Relaxed structures: F-43m AlP(110) on Pmc21 AlGaN2(100) [wurtzite (11-20)]

4 cells of AlP(110) on 3 of AlGaN2(100), with [001] along [010]; the film is strained by −0.5% and −1.2% in the plane and +0.5% along its normal. The learned potential PET-MAD placed the film on the substrate, for up to three pairs of terminations. DFT then relaxed up to 6 Å on each side of the interface, with the rest of the substrate held and the rest of the film rigid, and the same atoms of each slab alone.

The interface (76 Al, 36 Ga, 72 N and 40 P atoms), relaxed in r2SCAN+rVV10:
224
Lattice="0 5.4351 0 -15.2632 0 0 0 0 50.4" pbc="T T F"
N -12.029 1.844 6.88
N -6.941 1.844 6.88
N -1.853 1.844 6.88
N -14.574 3.591 6.88
N -9.486 3.591 6.88
N -4.398 3.591 6.88
Al -10.269 1.993 7.092
Al -5.181 1.993 7.092
Al -0.094 1.993 7.092
Al -12.814 3.441 7.095
Al -7.726 3.441 7.095
Al -2.639 3.441 7.095
N -14.666 0.937 8.448
Ga -12.71 0.9 8.396
N -9.578 0.937 8.448
Ga -7.622 0.9 8.396
N -4.49 0.937 8.448
Ga -2.534 0.9 8.396
Ga -15.253 4.534 8.398
N -12.123 4.497 8.45
Ga -10.166 4.534 8.398
N -7.035 4.497 8.45
Ga -5.078 4.534 8.398
N -1.947 4.497 8.45
Al -15.261 1.819 10.039
N -12.069 1.841 10.014
Al -10.173 1.819 10.039
N -6.981 1.841 10.014
Al -5.085 1.819 10.039
N -1.893 1.841 10.014
N -14.613 3.593 10.014
Al -12.718 3.615 10.04
N -9.526 3.593 10.014
Al -7.63 3.615 10.04
N -4.438 3.593 10.014
Al -2.542 3.615 10.04
N -14.675 0.94 11.592
Ga -12.716 0.913 11.588
N -9.587 0.94 11.592
Ga -7.629 0.913 11.588
N -4.5 0.94 11.592
Ga -2.541 0.913 11.588
Ga -15.26 4.521 11.588
N -12.131 4.494 11.592
Ga -10.172 4.521 11.588
N -7.043 4.494 11.592
Ga -5.084 4.521 11.588
N -1.956 4.494 11.592
Al -10.176 1.816 13.157
Al -5.088 1.816 13.157
Al 0 1.816 13.157
N -12.064 1.854 13.157
N -6.976 1.854 13.157
N -1.889 1.854 13.157
N -14.608 3.581 13.157
Al -12.72 3.619 13.157
N -9.52 3.581 13.157
Al -7.632 3.619 13.157
N -4.433 3.581 13.157
Al -2.544 3.619 13.157
N -14.683 0.944 14.727
Ga -12.722 0.915 14.727
N -9.595 0.944 14.727
Ga -7.634 0.915 14.727
N -4.507 0.944 14.727
Ga -2.546 0.915 14.727
N -12.139 4.491 14.727
Ga -10.178 4.52 14.727
N -7.051 4.491 14.727
Ga -5.09 4.52 14.727
N -1.963 4.491 14.727
Ga -0.002 4.52 14.727
Al -10.176 1.816 16.298
Al -5.088 1.816 16.298
Al 0 1.816 16.298
N -12.064 1.854 16.298
N -6.976 1.854 16.298
N -1.889 1.854 16.298
N -14.608 3.581 16.298
Al -12.72 3.619 16.298
N -9.52 3.581 16.298
Al -7.632 3.619 16.298
N -4.433 3.581 16.298
Al -2.544 3.619 16.298
N -14.683 0.944 17.869
Ga -12.722 0.915 17.869
N -9.595 0.944 17.869
Ga -7.634 0.915 17.869
N -4.507 0.944 17.869
Ga -2.546 0.915 17.869
N -12.139 4.491 17.869
Ga -10.178 4.52 17.869
N -7.051 4.491 17.869
Ga -5.09 4.52 17.869
N -1.963 4.491 17.869
Ga -0.002 4.52 17.869
N -12.069 1.843 19.437
Al -10.167 1.822 19.433
Al -5.09 1.822 19.421
Al -0.011 1.815 19.449
N -6.986 1.855 19.435
N -14.612 3.585 19.448
Al -12.718 3.608 19.426
N -9.523 3.588 19.426
Al -7.625 3.624 19.443
N -4.435 3.585 19.423
N -1.89 1.837 19.473
Al -2.556 3.612 19.463
N -4.509 0.929 20.94
Ga -12.717 0.883 20.986
N -9.593 0.946 21.001
Ga -7.629 0.915 21.009
N -12.138 4.474 20.988
Ga -10.177 4.538 20.983
N -7.047 4.5 21.01
Ga -5.072 4.512 21.028
Ga -0.025 4.538 20.983
Ga -2.572 0.905 21.066
N -14.677 0.956 21.05
N -1.958 4.467 21.074
N -12.053 1.792 22.548
Al -5.121 1.776 22.537
Al -10.163 1.851 22.542
N -4.429 3.512 22.529
Al -12.658 3.561 22.54
N -9.559 3.61 22.525
Al -15.245 1.871 22.604
N -7.036 1.874 22.581
N -14.554 3.624 22.58
Al -7.667 3.646 22.576
N -1.844 1.798 22.693
Al -2.567 3.557 22.665
N -4.546 0.737 23.869
Ga -15.207 4.696 23.979
Ga -12.49 0.779 24.143
N -12.101 4.349 24.126
Ga -2.733 0.796 24.193
N -14.47 1.034 24.236
Ga -7.591 0.966 24.198
N -9.694 1.063 24.208
Ga -5.152 4.444 24.197
N -7.2 4.527 24.164
Ga -10.062 4.41 24.255
N -1.792 4.437 24.266
P -10.763 1.553 25.55
P -14.534 2.147 25.677
Al -12.329 3.393 25.697
Al -8.153 3.833 25.681
Al -1.446 3.495 25.883
Al -4.853 3.009 26.065
P -6.934 1.919 26.185
P -2.868 1.813 26.265
Al -10.52 0.541 27.736
Al -14.383 0.689 27.745
P -12.491 4.651 27.723
P -8.638 4.631 27.887
P -4.858 4.567 27.933
P -0.941 4.651 27.861
Al -6.76 0.537 28.033
Al -2.929 0.442 28.09
P -10.585 1.894 29.728
P -14.332 1.909 29.77
Al -12.456 3.33 29.756
Al -8.671 3.271 29.801
Al -0.97 3.277 29.808
P -6.742 1.941 29.89
P -2.902 1.94 29.88
Al -4.835 3.282 29.856
Al -14.367 0.568 31.759
Al -10.551 0.568 31.759
Al -6.735 0.568 31.759
Al -2.919 0.568 31.759
P -12.459 4.63 31.759
P -8.643 4.63 31.759
P -4.827 4.63 31.759
P -1.011 4.63 31.759
P -14.367 1.912 33.701
P -10.551 1.912 33.701
P -6.735 1.912 33.701
P -2.919 1.912 33.701
Al -12.459 3.285 33.701
Al -8.643 3.285 33.701
Al -4.827 3.285 33.701
Al -1.011 3.285 33.701
Al -14.367 0.568 35.643
Al -10.551 0.568 35.643
Al -6.735 0.568 35.643
Al -2.919 0.568 35.643
P -12.459 4.63 35.643
P -8.643 4.63 35.643
P -4.827 4.63 35.643
P -1.011 4.63 35.643
P -14.367 1.912 37.585
P -10.551 1.912 37.585
P -6.735 1.912 37.585
P -2.919 1.912 37.585
Al -12.459 3.285 37.585
Al -8.643 3.285 37.585
Al -4.827 3.285 37.585
Al -1.011 3.285 37.585
Al -14.367 0.555 39.501
Al -10.551 0.555 39.501
Al -6.735 0.555 39.501
Al -2.919 0.555 39.501
P -12.459 4.608 39.544
P -8.644 4.608 39.544
P -4.828 4.608 39.544
P -1.012 4.608 39.544
P -14.368 1.917 41.444
P -10.552 1.917 41.444
P -6.737 1.917 41.444
P -2.921 1.917 41.444
Al -12.459 3.292 41.549
Al -8.643 3.292 41.549
Al -4.827 3.292 41.549
Al -1.011 3.292 41.549
Al -14.37 0.163 42.97
Al -10.555 0.163 42.97
Al -6.739 0.163 42.97
Al -2.923 0.163 42.97
P -12.463 4.483 43.592
P -8.647 4.483 43.592
P -4.831 4.483 43.592
P -1.016 4.483 43.592

The strained slab of F-43m AlP(110) alone (40 Al and 40 P atoms), relaxed in r2SCAN+rVV10:
80
Lattice="0 5.4351 0 -15.2632 0 0 0 0 32" pbc="T T F"
P -14.39 1.738 7.082
P -10.574 1.738 7.083
P -6.758 1.738 7.083
P -2.943 1.737 7.082
Al -12.481 2.853 7.702
Al -8.666 2.853 7.701
Al -4.85 2.853 7.702
Al -1.034 2.852 7.702
Al -14.386 0.549 9.123
Al -10.57 0.548 9.123
Al -6.754 0.548 9.123
Al -2.938 0.548 9.123
P -12.479 4.607 9.225
P -8.663 4.607 9.225
P -4.847 4.607 9.225
P -1.032 4.608 9.225
P -14.386 1.865 11.127
P -10.57 1.865 11.127
P -6.754 1.865 11.127
P -2.938 1.865 11.127
Al -12.477 3.247 11.169
Al -8.661 3.247 11.17
Al -4.845 3.247 11.169
Al -1.029 3.247 11.169
Al -14.385 0.544 13.085
Al -10.569 0.544 13.085
Al -6.753 0.544 13.085
Al -2.938 0.544 13.085
P -12.477 4.606 13.085
P -8.661 4.606 13.085
P -4.846 4.606 13.085
P -1.03 4.606 13.085
P -14.385 1.889 15.027
P -10.569 1.889 15.027
P -6.753 1.889 15.027
P -2.938 1.889 15.027
Al -12.477 3.262 15.027
Al -8.661 3.262 15.027
Al -4.846 3.262 15.027
Al -1.03 3.262 15.027
Al -14.385 0.544 16.969
Al -10.569 0.544 16.969
Al -6.753 0.544 16.969
Al -2.938 0.544 16.969
P -12.477 4.606 16.969
P -8.661 4.606 16.969
P -4.846 4.606 16.969
P -1.03 4.606 16.969
P -14.385 1.889 18.911
P -10.569 1.889 18.911
P -6.753 1.889 18.911
P -2.938 1.889 18.911
Al -12.477 3.262 18.911
Al -8.661 3.262 18.911
Al -4.846 3.262 18.911
Al -1.03 3.262 18.911
Al -14.385 0.531 20.826
Al -10.569 0.531 20.826
Al -6.753 0.531 20.826
Al -2.938 0.531 20.826
P -12.478 4.585 20.87
P -8.662 4.585 20.87
P -4.846 4.585 20.87
P -1.031 4.585 20.87
P -14.387 1.893 22.77
P -10.571 1.893 22.77
P -6.755 1.893 22.77
P -2.939 1.893 22.77
Al -12.477 3.269 22.875
Al -8.662 3.269 22.875
Al -4.846 3.269 22.875
Al -1.03 3.269 22.875
Al -14.389 0.139 24.296
Al -10.573 0.139 24.296
Al -6.757 0.139 24.296
Al -2.942 0.139 24.296
P -12.482 4.459 24.918
P -8.666 4.459 24.918
P -4.85 4.459 24.918
P -1.034 4.459 24.918

The interface (76 Al, 36 Ga, 72 N and 40 P atoms), relaxed in r2SCAN+rVV10:
224
Lattice="0 5.4351 0 -15.2632 0 0 0 0 50.4" pbc="T T F"
N -14.648 0.947 6.893
N -9.56 0.947 6.893
N -4.472 0.947 6.893
N -12.105 4.485 6.893
N -7.017 4.485 6.893
N -1.93 4.485 6.893
Ga -12.839 0.736 7.073
Ga -7.752 0.736 7.073
Ga -2.664 0.736 7.073
Ga -10.296 4.695 7.073
Ga -5.208 4.695 7.073
Ga -0.12 4.695 7.073
Al -15.259 1.836 8.401
N -12.06 1.845 8.425
Al -10.171 1.836 8.401
N -6.972 1.845 8.425
Al -5.084 1.836 8.401
N -1.884 1.845 8.425
N -14.607 3.588 8.427
Al -12.718 3.597 8.399
N -9.519 3.588 8.427
Al -7.631 3.597 8.399
N -4.431 3.588 8.427
Al -2.543 3.597 8.399
Ga -12.723 0.906 10.026
Ga -7.635 0.906 10.026
Ga -2.547 0.906 10.026
N -14.685 0.953 10.003
N -9.597 0.953 10.003
N -4.509 0.953 10.003
N -12.142 4.481 10.002
Ga -10.18 4.528 10.026
N -7.054 4.481 10.002
Ga -5.092 4.528 10.026
N -1.966 4.481 10.002
Ga -0.004 4.528 10.026
N -12.069 1.85 11.576
Al -10.177 1.818 11.577
N -6.981 1.85 11.576
Al -5.09 1.818 11.577
N -1.894 1.85 11.576
Al -0.002 1.818 11.577
N -14.614 3.585 11.576
Al -12.722 3.617 11.577
N -9.526 3.585 11.576
Al -7.634 3.617 11.577
N -4.438 3.585 11.576
Al -2.546 3.617 11.577
N -14.683 0.944 13.145
Ga -12.722 0.915 13.145
N -9.595 0.944 13.145
Ga -7.634 0.915 13.145
N -4.507 0.944 13.145
Ga -2.546 0.915 13.145
N -12.139 4.491 13.145
Ga -10.178 4.52 13.145
N -7.051 4.491 13.145
Ga -5.09 4.52 13.145
N -1.963 4.491 13.145
Ga -0.002 4.52 13.145
Al -10.176 1.816 14.716
Al -5.088 1.816 14.716
Al 0 1.816 14.716
N -12.064 1.854 14.716
N -6.976 1.854 14.716
N -1.889 1.854 14.716
N -14.608 3.581 14.716
Al -12.72 3.619 14.716
N -9.52 3.581 14.716
Al -7.632 3.619 14.716
N -4.433 3.581 14.716
Al -2.544 3.619 14.716
N -14.683 0.944 16.287
Ga -12.722 0.915 16.287
N -9.595 0.944 16.287
Ga -7.634 0.915 16.287
N -4.507 0.944 16.287
Ga -2.546 0.915 16.287
N -12.139 4.491 16.287
Ga -10.178 4.52 16.287
N -7.051 4.491 16.287
Ga -5.09 4.52 16.287
N -1.963 4.491 16.287
Ga -0.002 4.52 16.287
Al -10.176 1.816 17.857
Al -5.088 1.816 17.857
Al 0 1.816 17.857
N -12.064 1.854 17.857
N -6.976 1.854 17.857
N -1.889 1.854 17.857
N -14.608 3.581 17.857
Al -12.72 3.619 17.857
N -9.52 3.581 17.857
Al -7.632 3.619 17.857
N -4.433 3.581 17.857
Al -2.544 3.619 17.857
N -14.672 0.936 19.404
N -9.594 0.944 19.435
Ga -7.635 0.904 19.412
N -4.5 0.944 19.408
Ga -2.534 0.916 19.429
Ga -15.26 4.521 19.417
Ga -10.186 4.519 19.434
N -7.049 4.488 19.425
Ga -5.081 4.53 19.415
N -1.963 4.498 19.419
Ga -12.726 0.913 19.456
N -12.127 4.48 19.459
N -14.606 3.572 20.934
Al -15.247 1.809 20.983
Al -10.183 1.826 20.99
N -6.976 1.83 20.98
Al -5.083 1.834 20.955
N -1.886 1.857 20.994
Al -12.734 3.602 21.048
N -9.515 3.597 21.044
Al -7.621 3.592 20.98
N -4.431 3.593 20.983
Al -2.533 3.624 20.992
N -12.062 1.821 21.079
Ga -7.559 0.848 22.536
N -14.692 0.867 22.498
N -4.526 0.976 22.498
N -7.013 4.431 22.545
Ga -5.054 4.563 22.526
Ga -2.562 0.935 22.568
N -9.515 0.975 22.567
N -2.017 4.511 22.562
Ga -0.027 4.474 22.556
Ga -10.162 4.576 22.595
Ga -12.762 0.864 22.683
N -12.08 4.452 22.669
N -14.616 3.395 23.877
Al -10.083 1.974 24.001
N -6.933 1.7 24.145
Al -0.097 1.776 24.089
Al -7.415 3.493 24.123
Al -4.985 1.771 24.154
N -2.044 1.874 24.173
Al -12.86 3.477 24.158
N -4.526 3.709 24.212
Al -2.53 3.667 24.165
N -11.88 1.803 24.297
N -9.323 3.679 24.278
P -5.642 4.235 25.545
Al -7.134 0.69 25.704
Al -3.052 1.092 25.671
P -9.357 4.885 25.656
Al -11.613 0.819 25.906
Al -14.952 0.341 26.045
P -1.763 4.639 26.131
P -12.983 4.53 26.23
P -7.333 1.951 27.724
Al -5.352 3.272 27.749
Al -9.226 3.431 27.747
P -14.964 1.877 27.927
P -3.473 1.926 27.884
P -11.051 1.96 27.866
Al -1.604 3.289 28.001
Al -13.043 3.197 28.085
P -5.423 4.635 29.731
Al -14.948 0.592 29.849
Al -11.078 0.581 29.812
Al -7.295 0.631 29.762
Al -3.505 0.577 29.802
P -9.174 4.649 29.768
P -13.011 4.685 29.879
P -1.582 4.675 29.879
P -14.931 1.936 31.758
P -11.116 1.936 31.758
P -7.3 1.936 31.758
P -3.484 1.936 31.758
Al -13.023 3.309 31.758
Al -9.208 3.309 31.758
Al -5.392 3.309 31.758
Al -1.576 3.309 31.758
Al -14.931 0.591 33.7
Al -11.116 0.591 33.7
Al -7.3 0.591 33.7
Al -3.484 0.591 33.7
P -13.023 4.654 33.7
P -9.208 4.654 33.7
P -5.392 4.654 33.7
P -1.576 4.654 33.7
P -14.931 1.936 35.642
P -11.116 1.936 35.642
P -7.3 1.936 35.642
P -3.484 1.936 35.642
Al -13.023 3.309 35.642
Al -9.208 3.309 35.642
Al -5.392 3.309 35.642
Al -1.576 3.309 35.642
Al -14.931 0.591 37.584
Al -11.116 0.591 37.584
Al -7.3 0.591 37.584
Al -3.484 0.591 37.584
P -13.023 4.654 37.584
P -9.208 4.654 37.584
P -5.392 4.654 37.584
P -1.576 4.654 37.584
P -14.932 1.914 39.543
P -11.116 1.914 39.543
P -7.301 1.914 39.543
P -3.485 1.914 39.543
Al -13.023 3.297 39.499
Al -9.208 3.297 39.499
Al -5.392 3.297 39.499
Al -1.576 3.297 39.499
P -13.025 4.658 41.443
P -9.209 4.658 41.443
P -5.393 4.658 41.443
P -1.578 4.658 41.443
Al -14.932 0.599 41.548
Al -11.116 0.599 41.548
Al -7.3 0.599 41.548
Al -3.484 0.599 41.548
Al -13.027 2.904 42.969
Al -9.211 2.904 42.969
Al -5.396 2.904 42.969
Al -1.58 2.904 42.969
P -14.936 1.789 43.591
P -11.12 1.789 43.591
P -7.304 1.789 43.591
P -3.488 1.789 43.591
